Relaxed structures: Fm-3m GeTe(100) on Cmme Pb2OClF(010)

2 cells of GeTe(100) on 1 of Pb2OClF(010), with [010] along [100]; the film is strained by −3.5% and −3.7% in the plane and −0.1% along its normal. The learned potential PET-MAD placed the film on the substrate, for up to three pairs of terminations. DFT then relaxed up to 6 Å on each side of the interface, with the rest of the substrate held and the rest of the film rigid, and the same atoms of each slab alone.

The interface (6 Cl, 6 F, 16 Ge, 6 O, 12 Pb and 16 Te atoms), relaxed in r2SCAN+rVV10:
62
Lattice="5.7265 0 0 0 5.7346 0 0 0 56" pbc="T T F"
Cl 0.005 4.505 7.313
Pb 0 1.211 8.738
Pb 2.863 4.424 8.787
O 1.449 0.045 10.071
O 4.272 0.05 10.07
F 1.478 2.909 10.094
F 4.249 2.906 10.097
Pb 2.86 1.296 11.404
Pb 5.723 4.495 11.356
Cl 0 1.28 13.23
Cl 2.863 4.455 13.23
Pb 2.863 1.272 15.044
Pb 0 4.463 15.044
O 1.432 0 16.347
O 4.295 0 16.347
F 1.432 2.867 16.347
F 4.295 2.867 16.347
Pb 0 1.272 17.65
Pb 2.863 4.463 17.65
Cl 2.863 1.28 19.464
Cl 0 4.455 19.464
Pb 5.709 1.239 21.317
Pb 2.846 4.445 21.269
F 1.452 2.847 22.581
F 4.24 2.846 22.581
O 1.433 5.687 22.59
O 4.259 5.689 22.59
Pb 2.845 1.307 23.889
Pb 5.708 4.487 23.912
Cl 5.702 1.365 25.196
Te 2.838 1.256 27.788
Te 5.712 4.147 27.799
Ge 5.619 1.365 27.967
Ge 2.749 4.222 27.993
Ge 2.776 1.332 30.661
Ge 5.639 4.209 30.664
Te 5.708 1.269 30.81
Te 2.843 4.133 30.792
Te 2.842 1.279 33.776
Ge 5.705 1.279 33.776
Ge 2.842 4.146 33.776
Te 5.705 4.146 33.776
Ge 2.842 1.279 36.745
Te 5.705 1.279 36.745
Te 2.842 4.146 36.745
Ge 5.705 4.146 36.745
Te 2.842 1.279 39.714
Ge 5.705 1.279 39.714
Ge 2.842 4.146 39.714
Te 5.705 4.146 39.714
Ge 2.842 1.279 42.682
Te 5.705 1.279 42.682
Te 2.842 4.146 42.682
Ge 5.705 4.146 42.682
Te 2.876 1.251 45.662
Te 0.013 4.118 45.662
Ge 5.668 1.296 45.807
Ge 2.805 4.164 45.807
Ge 2.76 1.356 48.443
Ge 5.623 4.223 48.443
Te 0.034 1.229 48.681
Te 2.897 4.097 48.681

The strained slab of Fm-3m GeTe(100) alone (16 Ge and 16 Te atoms), relaxed in r2SCAN+rVV10:
32
Lattice="5.7265 0 0 0 5.7346 0 0 0 34.56" pbc="T T F"
Te 2.831 1.281 6.833
Te 5.695 4.148 6.832
Ge 5.583 1.382 7.088
Ge 2.719 4.249 7.087
Ge 2.754 1.345 9.694
Ge 5.617 4.212 9.694
Te 5.694 1.278 9.838
Te 2.831 4.145 9.837
Te 2.806 1.304 12.826
Ge 5.67 1.304 12.826
Ge 2.806 4.171 12.826
Te 5.67 4.171 12.826
Ge 2.806 1.304 15.795
Te 5.67 1.304 15.795
Te 2.806 4.171 15.795
Ge 5.67 4.171 15.795
Te 2.806 1.304 18.764
Ge 5.67 1.304 18.764
Ge 2.806 4.171 18.764
Te 5.67 4.171 18.764
Ge 2.806 1.304 21.733
Te 5.67 1.304 21.733
Te 2.806 4.171 21.733
Ge 5.67 4.171 21.733
Te 2.84 1.276 24.713
Te 5.704 4.143 24.713
Ge 5.633 1.321 24.858
Ge 2.769 4.188 24.858
Ge 2.724 1.381 27.494
Ge 5.587 4.248 27.494
Te 5.724 1.254 27.732
Te 2.861 4.121 27.732
